Relaxed structures from a DFT study of these cases:
- HfCl4 adsorbed on a full inhibitor layer of ethanol (bound by EtOH → C2H5O* + ½ H2; 5.4 per nm²) on bare Co(0001)
- the reaction HfCl4 → HfCl3* + Cl* at a full inhibitor layer of ethanol (bound by EtOH → C2H5O* + ½ H2; 5.4 per nm²) on bare Co(0001)
- the reaction [C2H5O]* + HfCl4 → Cl* + [C2H5O]HfCl3 at a full inhibitor layer of ethanol (bound by EtOH → C2H5O* + ½ H2; 5.4 per nm²) on bare Co(0001)
- HfCl4 adsorbed on a full inhibitor layer of ethanol (bound by EtOH → C2H5O* + ½ H2; 5.4 per nm²), less one molecule per cell, on bare Co(0001)
- the reaction [C2H5O]* + HfCl4 → Cl* + [C2H5O]HfCl3 at a full inhibitor layer of ethanol (bound by EtOH → C2H5O* + ½ H2; 5.4 per nm²), less one molecule per cell, on bare Co(0001)
- the reaction HfCl4 → HfCl3* + Cl* at a full inhibitor layer of ethanol (bound by EtOH → C2H5O* + ½ H2; 5.4 per nm²), less one molecule per cell, on bare Co(0001)

They can include metastable forms and reference structures, such as a clean host or a free molecule. Learned potentials proposed many of the starting structures, and made any amorphous part.

A slab (C16Cl4Co112H40HfO8, net moment 202.8 μB), relaxed in r2SCAN+rVV10 with the first 56 atoms held:
181
Lattice="13.0347 0 0 -6.5174 11.2884 0 0 0 27.5" pbc="T T F"
Co 3.724 0.537 6
Co 10.242 0.537 6
Co -0.466 1.344 6
Co 6.052 1.344 6
Co 1.862 2.15 6
Co 8.38 2.15 6
Co 4.19 2.957 6
Co 10.707 2.957 6
Co 0 3.763 6
Co 6.517 3.763 6
Co 2.328 4.569 6
Co 8.845 4.569 6
Co -1.862 5.375 6
Co 4.655 5.375 6
Co 0.465 6.182 6
Co 6.983 6.182 6
Co -3.724 6.988 6
Co 2.793 6.988 6
Co -1.397 7.794 6
Co 5.121 7.794 6
Co 0.931 8.601 6
Co 7.448 8.601 6
Co -3.259 9.407 6
Co 3.259 9.407 6
Co -0.931 10.213 6
Co 5.586 10.213 6
Co -5.121 11.02 6
Co 1.397 11.02 6
Co 5.121 0.269 8.001
Co 11.638 0.269 8.001
Co 0.931 1.075 8.001
Co 7.448 1.075 8.001
Co 3.259 1.881 8.001
Co 9.776 1.881 8.001
Co -0.931 2.688 8.001
Co 5.586 2.688 8.001
Co 1.397 3.494 8.001
Co 7.914 3.494 8.001
Co 3.724 4.3 8.001
Co 10.242 4.3 8.001
Co -0.465 5.107 8.001
Co 6.052 5.107 8.001
Co 1.862 5.913 8.001
Co 8.38 5.913 8.001
Co -2.328 6.719 8.001
Co 4.19 6.719 8.001
Co 0 7.526 8.001
Co 6.517 7.526 8.001
Co -4.19 8.332 8.001
Co 2.328 8.332 8.001
Co -1.862 9.138 8.001
Co 4.655 9.138 8.001
Co 0.466 9.945 8.001
Co 6.983 9.945 8.001
Co -3.724 10.751 8.001
Co 2.793 10.751 8.001
Co 3.704 0.558 10.026
Co 10.718 2.948 10.033
Co 0.032 3.776 10.024
Co -1.852 5.386 10.011
Co 4.661 5.387 10.027
Co 0.469 6.219 10.017
Co 2.811 7.002 10.044
Co 1.407 11.035 10.045
Co 10.245 0.547 10.061
Co -0.451 1.337 10.055
Co 6.067 1.362 10.053
Co 8.405 2.145 10.093
Co 1.859 2.16 10.108
Co 4.216 2.965 10.076
Co 6.536 3.773 10.069
Co 2.347 4.568 10.076
Co 8.845 4.592 10.057
Co 7.015 6.186 10.072
Co -3.72 6.995 10.092
Co -1.389 7.806 10.083
Co 5.142 7.792 10.096
Co 0.947 8.608 10.078
Co 7.472 8.603 10.073
Co -3.25 9.419 10.054
Co 3.279 9.435 10.077
Co -0.914 10.222 10.052
Co 5.592 10.215 10.05
Co -5.112 11.028 10.06
Co 5.062 0.3 11.902
Co -0.874 2.724 11.932
Co 10.276 4.284 11.916
Co -0.445 5.116 11.929
Co 1.8 5.932 11.916
Co 11.628 0.257 11.986
Co 0.876 1.097 12.044
Co 7.394 1.051 12.043
Co 3.296 1.933 12.021
Co 7.976 3.478 12.012
Co 5.968 5.115 11.974
Co -2.269 6.67 11.977
Co 4.116 6.701 12.035
Co 6.537 7.572 12.025
Co -4.128 8.353 12.009
Co 2.364 8.369 12.005
Co 4.686 9.114 12.045
Co -1.84 9.19 12.01
Co 6.953 9.906 12.008
Co -3.689 10.768 12.029
Co 2.731 10.762 12.044
Co 9.849 1.947 12.069
Co 5.648 2.706 12.053
Co 1.397 3.513 12.114
Co 3.738 4.31 12.07
Co 0.013 7.546 12.078
Co 0.486 9.966 12.068
Co 8.422 5.858 12.154
O 10.222 0.533 13.45
O 7.104 2.45 13.435
O 6.829 6.149 13.387
O 3.703 8.077 13.449
O -5.139 10.987 13.403
O 2.783 3.192 13.495
O -0.515 8.913 13.451
Cl -3.39 7.085 13.941
H -1.255 5.534 14.619
H 4.8 10.576 14.64
C 10.857 0.279 14.707
H -0.378 3.225 14.725
H 1.41 7.36 14.682
H 6.41 9.259 14.744
H -1.659 10.918 14.734
H 11.662 1.011 14.825
H 1.782 1.982 14.782
H 8.583 2.231 14.813
C 7.526 2.503 14.799
C 2.677 2.603 14.794
H 5.528 4.301 14.835
C 6.789 6.049 14.812
C 3.407 8.129 14.841
C -5.256 10.909 14.827
H 3.542 1.943 14.938
H 2.641 6.12 14.872
C -0.615 9.042 14.872
H 4.664 5.823 14.955
H -2.701 9.513 14.994
H 0.553 0.39 15.149
H 7.447 3.533 15.147
H 7.706 5.549 15.14
H -4.957 8.796 15.091
H 3.065 9.14 15.077
C 2.343 7.118 15.196
H 6.804 7.059 15.23
H 0.349 9.414 15.242
H 6.79 0.553 15.295
H 11.001 3.288 15.331
C 5.566 5.302 15.272
H -0.78 8.042 15.291
C 7.316 9.55 15.284
C -1.746 9.964 15.26
H -4.282 11.146 15.264
H 4.335 7.945 15.397
C -1.007 3.601 15.539
H 5.652 1.866 15.639
C -0.927 5.107 15.574
C 6.706 1.578 15.659
H 2.461 11.118 15.67
H 1.726 4.268 15.758
H 0.087 5.462 15.771
C 9.921 0.331 15.897
C 2.577 3.607 15.914
H 3.477 4.21 16.006
H 9.701 1.351 16.211
H 2.164 7.102 16.275
H -1.731 10.15 16.338
H 5.568 5.217 16.363
H 7.108 9.565 16.357
H -0.676 3.162 16.484
O -1.764 5.621 16.598
H 7.054 1.614 16.694
H 3.87 11.105 16.741
H 2.425 3.074 16.856
Cl 8.348 4.36 17.841
Cl -3.743 8.109 17.885
Hf -2.953 5.918 17.987
Cl -1.796 5.586 19.974

A slab (C14ClCo112H35O7, net moment 202.8 μB), relaxed in r2SCAN+rVV10 with the first 56 atoms held:
169
Lattice="13.0347 0 0 -6.5174 11.2884 0 0 0 27.5" pbc="T T F"
Co 3.724 0.537 6
Co 10.242 0.537 6
Co -0.466 1.344 6
Co 6.052 1.344 6
Co 1.862 2.15 6
Co 8.38 2.15 6
Co 4.19 2.957 6
Co 10.707 2.957 6
Co 0 3.763 6
Co 6.517 3.763 6
Co 2.328 4.569 6
Co 8.845 4.569 6
Co -1.862 5.375 6
Co 4.655 5.375 6
Co 0.465 6.182 6
Co 6.983 6.182 6
Co -3.724 6.988 6
Co 2.793 6.988 6
Co -1.397 7.794 6
Co 5.121 7.794 6
Co 0.931 8.601 6
Co 7.448 8.601 6
Co -3.259 9.407 6
Co 3.259 9.407 6
Co -0.931 10.213 6
Co 5.586 10.213 6
Co -5.121 11.02 6
Co 1.397 11.02 6
Co 5.121 0.269 8.001
Co 11.638 0.269 8.001
Co 0.931 1.075 8.001
Co 7.448 1.075 8.001
Co 3.259 1.881 8.001
Co 9.776 1.881 8.001
Co -0.931 2.688 8.001
Co 5.586 2.688 8.001
Co 1.397 3.494 8.001
Co 7.914 3.494 8.001
Co 3.724 4.3 8.001
Co 10.242 4.3 8.001
Co -0.465 5.107 8.001
Co 6.052 5.107 8.001
Co 1.862 5.913 8.001
Co 8.38 5.913 8.001
Co -2.328 6.719 8.001
Co 4.19 6.719 8.001
Co 0 7.526 8.001
Co 6.517 7.526 8.001
Co -4.19 8.332 8.001
Co 2.328 8.332 8.001
Co -1.862 9.138 8.001
Co 4.655 9.138 8.001
Co 0.466 9.945 8.001
Co 6.983 9.945 8.001
Co -3.724 10.751 8.001
Co 2.793 10.751 8.001
Co 3.705 0.56 10.03
Co -0.451 1.337 10.047
Co 10.716 2.951 10.033
Co 0.03 3.777 10.017
Co -1.854 5.387 10.012
Co 4.659 5.387 10.023
Co 0.467 6.219 10.013
Co 2.811 7.003 10.042
Co 1.41 11.036 10.047
Co 10.245 0.548 10.061
Co 6.069 1.362 10.052
Co 8.406 2.146 10.091
Co 1.867 2.157 10.11
Co 4.213 2.961 10.086
Co 6.534 3.773 10.065
Co 2.343 4.57 10.068
Co 8.846 4.594 10.057
Co 7.015 6.186 10.073
Co -3.72 6.995 10.097
Co -1.391 7.808 10.085
Co 5.141 7.792 10.098
Co 0.948 8.61 10.075
Co 7.473 8.603 10.078
Co -3.25 9.417 10.054
Co 3.281 9.437 10.081
Co -0.913 10.224 10.053
Co 5.594 10.212 10.056
Co -5.114 11.024 10.057
Co 5.067 0.304 11.905
Co -0.877 2.723 11.924
Co 10.278 4.284 11.92
Co -0.448 5.114 11.928
Co 1.798 5.937 11.908
Co 11.631 0.256 11.98
Co 0.88 1.104 12.028
Co 7.395 1.057 12.044
Co 7.975 3.481 12.004
Co 5.96 5.116 11.972
Co -2.263 6.671 11.983
Co 4.115 6.7 12.033
Co 6.537 7.573 12.028
Co -4.123 8.354 12.018
Co 2.365 8.37 12.003
Co -1.838 9.196 12.014
Co 6.953 9.903 12.025
Co -3.685 10.77 12.021
Co 2.738 10.764 12.049
Co 3.303 1.924 12.062
Co 9.85 1.947 12.071
Co 5.646 2.71 12.05
Co 1.39 3.512 12.086
Co 3.722 4.313 12.062
Co 0.014 7.546 12.075
Co 4.684 9.109 12.061
Co 0.492 9.968 12.065
Co 8.422 5.856 12.159
O 7.108 2.465 13.435
O 6.825 6.148 13.39
O -0.501 8.909 13.447
O -5.125 11.02 13.386
O 10.237 0.545 13.454
O 2.759 3.233 13.477
O 3.689 8.058 13.458
Cl -3.384 7.065 13.941
H 4.874 10.639 14.641
C 10.909 0.333 14.698
H 1.434 7.266 14.652
H 11.701 1.087 14.783
H 8.571 2.24 14.825
C 7.515 2.511 14.799
H 4.626 5.817 14.835
C 6.739 6.13 14.814
C 3.387 8.139 14.847
H -1.627 10.876 14.805
C -5.086 11.085 14.811
H 0.539 2.808 14.931
C 2.659 3.195 14.902
H 5.558 4.334 14.908
C -0.577 8.999 14.87
H 0.955 4.512 15.046
H 2.691 6.103 15.048
H -2.662 9.461 15.017
H 2.45 0.068 15.107
H 0.762 0.6 15.135
H -4.81 8.974 15.139
H 3.022 9.15 15.051
H 6.539 9.493 15.122
H 2.967 2.198 15.235
H 7.431 3.541 15.153
H 7.658 5.682 15.206
C 2.343 7.119 15.24
H 6.705 7.165 15.169
H 0.39 9.368 15.235
H 6.801 0.551 15.277
H 3.371 3.916 15.315
C 5.52 5.366 15.263
H -0.729 7.987 15.262
C -1.707 9.904 15.297
C 1.254 3.511 15.365
H 4.317 7.993 15.412
C -5.488 9.773 15.44
C 6.681 1.575 15.636
H 5.623 1.839 15.569
H 2.543 11.148 15.71
C 9.995 0.389 15.906
H 9.758 1.412 16.195
H 2.096 7.21 16.302
H 5.439 5.367 16.354
H -1.687 10.054 16.38
H 1.195 3.454 16.455
H -5.472 9.858 16.53
H 6.987 1.618 16.684
H 3.973 11.196 16.753

A slab (C14Cl4Co112H35HfO7, net moment 202.4 μB), relaxed in r2SCAN+rVV10 with the first 56 atoms held:
173
Lattice="13.0347 0 0 -6.5174 11.2884 0 0 0 27.5" pbc="T T F"
Co 3.724 0.537 6
Co 10.242 0.537 6
Co -0.466 1.344 6
Co 6.052 1.344 6
Co 1.862 2.15 6
Co 8.38 2.15 6
Co 4.19 2.957 6
Co 10.707 2.957 6
Co 0 3.763 6
Co 6.517 3.763 6
Co 2.328 4.569 6
Co 8.845 4.569 6
Co -1.862 5.375 6
Co 4.655 5.375 6
Co 0.465 6.182 6
Co 6.983 6.182 6
Co -3.724 6.988 6
Co 2.793 6.988 6
Co -1.397 7.794 6
Co 5.121 7.794 6
Co 0.931 8.601 6
Co 7.448 8.601 6
Co -3.259 9.407 6
Co 3.259 9.407 6
Co -0.931 10.213 6
Co 5.586 10.213 6
Co -5.121 11.02 6
Co 1.397 11.02 6
Co 5.121 0.269 8.001
Co 11.638 0.269 8.001
Co 0.931 1.075 8.001
Co 7.448 1.075 8.001
Co 3.259 1.881 8.001
Co 9.776 1.881 8.001
Co -0.931 2.688 8.001
Co 5.586 2.688 8.001
Co 1.397 3.494 8.001
Co 7.914 3.494 8.001
Co 3.724 4.3 8.001
Co 10.242 4.3 8.001
Co -0.465 5.107 8.001
Co 6.052 5.107 8.001
Co 1.862 5.913 8.001
Co 8.38 5.913 8.001
Co -2.328 6.719 8.001
Co 4.19 6.719 8.001
Co 0 7.526 8.001
Co 6.517 7.526 8.001
Co -4.19 8.332 8.001
Co 2.328 8.332 8.001
Co -1.862 9.138 8.001
Co 4.655 9.138 8.001
Co 0.466 9.945 8.001
Co 6.983 9.945 8.001
Co -3.724 10.751 8.001
Co 2.793 10.751 8.001
Co 3.717 0.558 10.038
Co -0.45 1.341 10.049
Co 6.065 1.357 10.012
Co 6.535 3.789 10.034
Co 4.669 5.388 10.045
Co 0.452 6.208 10.033
Co -3.708 6.987 10.048
Co 2.811 6.996 10.043
Co 7.46 8.609 10.049
Co -3.232 9.432 10.041
Co 1.411 11.023 10.046
Co 10.257 0.553 10.065
Co 1.868 2.159 10.111
Co 8.403 2.153 10.054
Co 4.201 2.968 10.077
Co 10.72 2.964 10.063
Co 0.029 3.781 10.055
Co 2.343 4.564 10.074
Co 8.867 4.582 10.062
Co -1.849 5.377 10.065
Co 6.995 6.189 10.059
Co -1.391 7.804 10.1
Co 5.138 7.796 10.101
Co 0.95 8.612 10.083
Co 3.282 9.432 10.081
Co -0.914 10.22 10.075
Co 5.593 10.22 10.064
Co -5.105 11.025 10.06
Co 5.111 0.324 11.931
Co 7.412 1.081 11.945
Co -0.882 2.694 11.933
Co 5.643 2.702 11.939
Co 7.929 3.478 11.941
Co 1.812 5.923 11.909
Co -4.129 8.348 11.92
Co 11.643 0.258 12.012
Co 0.89 1.109 12.03
Co 3.307 1.91 12.041
Co 10.221 4.263 12.038
Co -0.415 5.11 12.042
Co 6.008 5.072 12.031
Co 8.394 5.905 12.004
Co 4.145 6.687 12.042
Co -2.363 6.753 12.028
Co 6.563 7.582 12.033
Co 2.385 8.335 12.014
Co 6.967 9.913 12.018
Co -3.66 10.763 12.037
Co 2.718 10.751 12.028
Co 9.767 1.936 12.053
Co 1.401 3.507 12.135
Co 3.737 4.324 12.069
Co 0.046 7.56 12.053
Co 4.694 9.119 12.056
Co -1.856 9.156 12.075
Co 0.475 9.974 12.075
O 10.244 0.521 13.384
O -1.858 5.387 13.384
O 6.986 6.172 13.374
O -5.113 11.029 13.375
O 2.873 3.199 13.469
O 3.735 8.068 13.453
O -0.47 8.894 13.46
H 8.243 4.292 14.691
H 1.786 6.801 14.746
C 10.349 0.494 14.803
C -1.823 5.393 14.806
C 7.082 6.096 14.789
C -5.19 11.009 14.796
C 3.131 3.107 14.87
H -0.972 3.433 14.937
C 3.501 8.09 14.856
C -0.558 8.999 14.877
H 7.008 9.04 14.94
H -2.172 10.417 14.878
H -0.568 11.155 14.912
H 6.529 4.017 15.016
H -4.259 9.078 14.978
H 0.398 0.224 15.09
H 11.05 1.279 15.103
H 8.557 1.645 15.125
H 3.559 2.118 15.071
H 10.3 3.464 15.061
H 3.896 3.85 15.126
H -0.919 5.931 15.118
H 3.31 5.962 15.061
H 7.881 6.773 15.112
H 2.938 9.001 15.093
H 4.268 10.818 15.09
H 2.17 0.302 15.19
C 7.371 4.679 15.228
H -2.696 5.954 15.166
H 6.136 6.454 15.215
H -1.172 8.166 15.239
H 1.793 11.187 15.154
C 2.735 6.863 15.289
H 0.453 8.883 15.288
C -5.163 9.592 15.32
C -1.164 10.319 15.291
C 8.997 0.697 15.447
H 1.126 2.568 15.415
C -1.82 3.985 15.35
H 1.438 4.308 15.427
H 4.472 8.149 15.366
C 1.866 3.331 15.662
H 7.609 4.657 16.298
H -1.744 3.991 16.441
H 2.53 6.89 16.363
H -5.184 9.585 16.413
H -1.216 10.386 16.38
H 9.089 0.703 16.537
H 2.072 3.285 16.735
Cl 5.835 1.951 17.219
Cl 4.982 5.601 17.847
Hf 6.103 3.743 18.634
Cl 8.337 4.18 19.017
Cl 5.151 3.174 20.649

A slab (C14Cl4Co112H35HfO7, net moment 202.4 μB), relaxed in r2SCAN+rVV10 with the first 56 atoms held:
173
Lattice="13.0347 0 0 -6.5174 11.2884 0 0 0 27.5" pbc="T T F"
Co 3.724 0.537 6
Co 10.242 0.537 6
Co -0.466 1.344 6
Co 6.052 1.344 6
Co 1.862 2.15 6
Co 8.38 2.15 6
Co 4.19 2.957 6
Co 10.707 2.957 6
Co 0 3.763 6
Co 6.517 3.763 6
Co 2.328 4.569 6
Co 8.845 4.569 6
Co -1.862 5.375 6
Co 4.655 5.375 6
Co 0.465 6.182 6
Co 6.983 6.182 6
Co -3.724 6.988 6
Co 2.793 6.988 6
Co -1.397 7.794 6
Co 5.121 7.794 6
Co 0.931 8.601 6
Co 7.448 8.601 6
Co -3.259 9.407 6
Co 3.259 9.407 6
Co -0.931 10.213 6
Co 5.586 10.213 6
Co -5.121 11.02 6
Co 1.397 11.02 6
Co 5.121 0.269 8.001
Co 11.638 0.269 8.001
Co 0.931 1.075 8.001
Co 7.448 1.075 8.001
Co 3.259 1.881 8.001
Co 9.776 1.881 8.001
Co -0.931 2.688 8.001
Co 5.586 2.688 8.001
Co 1.397 3.494 8.001
Co 7.914 3.494 8.001
Co 3.724 4.3 8.001
Co 10.242 4.3 8.001
Co -0.465 5.107 8.001
Co 6.052 5.107 8.001
Co 1.862 5.913 8.001
Co 8.38 5.913 8.001
Co -2.328 6.719 8.001
Co 4.19 6.719 8.001
Co 0 7.526 8.001
Co 6.517 7.526 8.001
Co -4.19 8.332 8.001
Co 2.328 8.332 8.001
Co -1.862 9.138 8.001
Co 4.655 9.138 8.001
Co 0.466 9.945 8.001
Co 6.983 9.945 8.001
Co -3.724 10.751 8.001
Co 2.793 10.751 8.001
Co 3.715 0.556 10.038
Co -0.451 1.339 10.047
Co 6.063 1.355 10.012
Co 6.534 3.787 10.035
Co 4.668 5.385 10.046
Co 0.45 6.206 10.032
Co -3.711 6.985 10.048
Co 2.809 6.994 10.043
Co 7.458 8.607 10.049
Co -3.234 9.43 10.041
Co 1.409 11.02 10.046
Co 10.256 0.551 10.066
Co 1.866 2.157 10.111
Co 8.401 2.151 10.053
Co 4.199 2.966 10.078
Co 10.718 2.962 10.064
Co 0.027 3.78 10.054
Co 2.341 4.562 10.072
Co 8.865 4.581 10.062
Co -1.85 5.375 10.064
Co 6.993 6.187 10.06
Co -1.394 7.803 10.101
Co 5.137 7.794 10.101
Co 0.949 8.609 10.082
Co 3.28 9.43 10.081
Co -0.918 10.217 10.075
Co 5.592 10.219 10.064
Co -5.108 11.023 10.06
Co 5.111 0.322 11.931
Co 7.41 1.08 11.946
Co -0.883 2.694 11.932
Co 5.642 2.701 11.94
Co 7.927 3.476 11.942
Co 1.812 5.922 11.908
Co -4.13 8.346 11.921
Co 11.642 0.259 12.013
Co 0.889 1.108 12.026
Co 3.307 1.908 12.044
Co 10.22 4.261 12.039
Co -0.416 5.109 12.043
Co 6.007 5.07 12.034
Co 8.392 5.904 12.006
Co 4.141 6.686 12.046
Co -2.365 6.752 12.027
Co 6.561 7.58 12.032
Co 2.383 8.334 12.012
Co 6.966 9.912 12.021
Co 2.718 10.749 12.029
Co -3.661 10.761 12.039
Co 9.766 1.935 12.054
Co 1.399 3.506 12.136
Co 3.733 4.324 12.071
Co 0.046 7.559 12.053
Co 4.693 9.117 12.054
Co -1.858 9.154 12.081
Co 0.472 9.973 12.071
O 10.242 0.519 13.384
O -1.859 5.388 13.382
O 6.985 6.172 13.375
O -5.116 11.03 13.373
O 2.869 3.195 13.469
O 3.732 8.071 13.452
O -0.464 8.891 13.46
H 8.276 4.336 14.721
H 1.767 6.836 14.743
C 10.34 0.505 14.803
C -1.833 5.401 14.805
C 7.071 6.111 14.791
C -5.192 11.027 14.794
C 3.13 3.125 14.872
C 3.498 8.102 14.855
C -0.516 9.002 14.878
H -2.191 10.347 14.927
H -0.62 11.154 14.892
H -0.972 3.447 14.957
H 10.298 3.467 15.046
H 6.566 4.021 15.024
H -4.294 9.083 14.99
H 6.972 9.074 14.956
H 0.405 0.261 15.084
H 11.041 1.293 15.1
H 8.55 1.664 15.1
H 3.557 2.139 15.089
H 3.898 3.871 15.112
H -0.932 5.942 15.12
H 3.277 5.979 15.072
H 7.853 6.808 15.113
H 2.948 9.023 15.086
H 4.256 10.831 15.103
H 1.78 11.207 15.147
H 2.178 0.309 15.181
C 7.389 4.705 15.245
H -2.71 5.962 15.156
H 6.115 6.452 15.207
C 2.714 6.888 15.291
H -1.082 8.147 15.263
H 0.51 8.933 15.26
C -5.188 9.615 15.329
C -1.165 10.298 15.301
C 8.985 0.718 15.437
H 1.128 2.592 15.439
C -1.831 3.994 15.353
H 1.434 4.333 15.4
H 4.469 8.15 15.366
C 1.866 3.365 15.661
H 7.61 4.695 16.319
H -1.777 4.005 16.445
H 2.503 6.925 16.363
H -5.207 9.618 16.422
H -1.178 10.375 16.391
H 9.069 0.736 16.527
H 2.076 3.351 16.734
Cl 5.84 1.94 17.181
Cl 4.901 5.559 17.824
Hf 5.999 3.705 18.645
Cl 8.205 4.173 19.132
Cl 4.956 3.083 20.598

A slab (C14Co112H35O7, net moment 202.5 μB), relaxed in r2SCAN+rVV10 with the first 56 atoms held:
168
Lattice="13.0347 0 0 -6.5174 11.2884 0 0 0 25" pbc="T T F"
Co 3.724 0.537 6
Co 10.242 0.537 6
Co -0.466 1.344 6
Co 6.052 1.344 6
Co 1.862 2.15 6
Co 8.38 2.15 6
Co 4.19 2.957 6
Co 10.707 2.957 6
Co 0 3.763 6
Co 6.517 3.763 6
Co 2.328 4.569 6
Co 8.845 4.569 6
Co -1.862 5.375 6
Co 4.655 5.375 6
Co 0.465 6.182 6
Co 6.983 6.182 6
Co -3.724 6.988 6
Co 2.793 6.988 6
Co -1.397 7.794 6
Co 5.121 7.794 6
Co 0.931 8.601 6
Co 7.448 8.601 6
Co -3.259 9.407 6
Co 3.259 9.407 6
Co -0.931 10.213 6
Co 5.586 10.213 6
Co -5.121 11.02 6
Co 1.397 11.02 6
Co 5.121 0.269 8.001
Co 11.638 0.269 8.001
Co 0.931 1.075 8.001
Co 7.448 1.075 8.001
Co 3.259 1.881 8.001
Co 9.776 1.881 8.001
Co -0.931 2.688 8.001
Co 5.586 2.688 8.001
Co 1.397 3.494 8.001
Co 7.914 3.494 8.001
Co 3.724 4.3 8.001
Co 10.242 4.3 8.001
Co -0.465 5.107 8.001
Co 6.052 5.107 8.001
Co 1.862 5.913 8.001
Co 8.38 5.913 8.001
Co -2.328 6.719 8.001
Co 4.19 6.719 8.001
Co 0 7.526 8.001
Co 6.517 7.526 8.001
Co -4.19 8.332 8.001
Co 2.328 8.332 8.001
Co -1.862 9.138 8.001
Co 4.655 9.138 8.001
Co 0.466 9.945 8.001
Co 6.983 9.945 8.001
Co -3.724 10.751 8.001
Co 2.793 10.751 8.001
Co 3.716 0.558 10.04
Co -0.45 1.341 10.049
Co 6.062 1.357 10.011
Co 6.533 3.791 10.038
Co 0.454 6.208 10.032
Co -3.706 6.991 10.039
Co 2.817 6.993 10.041
Co -3.231 9.435 10.044
Co 1.411 11.022 10.044
Co 10.258 0.554 10.065
Co 1.868 2.156 10.11
Co 8.401 2.153 10.051
Co 4.2 2.968 10.082
Co 10.72 2.966 10.062
Co 0.028 3.782 10.05
Co 2.347 4.563 10.073
Co 8.868 4.581 10.056
Co -1.848 5.379 10.061
Co 4.67 5.387 10.053
Co 6.99 6.19 10.061
Co -1.39 7.809 10.101
Co 5.141 7.795 10.11
Co 0.95 8.613 10.079
Co 7.457 8.605 10.05
Co 3.285 9.434 10.075
Co -0.915 10.221 10.078
Co 5.592 10.221 10.064
Co -5.105 11.024 10.061
Co 5.107 0.324 11.932
Co 7.408 1.08 11.945
Co -0.884 2.696 11.931
Co 5.644 2.701 11.944
Co 7.93 3.475 11.939
Co 1.817 5.923 11.907
Co -4.128 8.35 11.916
Co 11.639 0.261 12.016
Co 0.886 1.106 12.028
Co 3.306 1.91 12.049
Co 9.761 1.937 12.046
Co 10.22 4.267 12.039
Co -0.416 5.112 12.036
Co 8.397 5.91 11.981
Co -2.363 6.759 12.018
Co 0.048 7.559 12.048
Co 2.384 8.335 11.991
Co 6.962 9.913 12.011
Co 2.718 10.753 12.022
Co 1.396 3.508 12.12
Co 3.74 4.322 12.079
Co 6.019 5.067 12.05
Co 4.148 6.692 12.056
Co 6.57 7.577 12.053
Co 4.688 9.117 12.06
Co -1.851 9.163 12.093
Co 0.472 9.973 12.077
Co -3.664 10.762 12.053
O 10.235 0.527 13.383
O -1.859 5.406 13.378
O 7.037 6.147 13.391
O -5.14 11.019 13.383
O 2.839 3.2 13.466
O 3.7 8.087 13.463
O -0.445 8.878 13.474
H 1.747 6.719 14.656
C 10.285 0.548 14.803
H 7.927 4.958 14.799
C -1.812 5.447 14.799
C 7.392 5.915 14.75
C 3.318 8.172 14.83
C -5.325 10.997 14.794
C 2.991 3.094 14.881
C -0.431 9.003 14.895
H 2.649 9.035 14.946
H 6.639 9.135 14.853
H 8.193 0.124 15.045
H 0.308 0.314 15.027
H 8.578 1.84 15.03
H -1.143 3.421 14.951
H -4.644 8.974 15.016
H -2.245 10.146 15.007
H 11.021 1.301 15.105
H 3.399 2.102 15.105
H 10.142 3.62 15.112
H -0.867 5.92 15.092
H 8.083 6.708 15.06
H 4.127 10.858 15.145
H 0.944 2.568 15.247
H 3.733 3.834 15.199
H 3.303 6.048 15.154
H -2.634 6.081 15.151
H -2.474 8.4 15.151
H 0.223 9.842 15.158
H 2.063 0.185 15.26
H 1.272 4.302 15.329
H 5.492 5.096 15.292
C 2.633 6.901 15.275
H 0.007 8.091 15.315
C -5.504 9.584 15.3
C 8.924 0.864 15.38
C -1.925 4.056 15.373
H 4.217 8.364 15.43
C -1.823 9.231 15.432
C 1.669 3.315 15.575
C 6.168 5.884 15.631
H 5.641 6.837 15.586
H 2.328 6.97 16.323
H 7.433 9.575 16.389
H 8.959 0.865 16.473
H -1.821 4.073 16.461
H -1.806 9.316 16.522
H 1.787 3.24 16.66
H 6.45 5.686 16.669
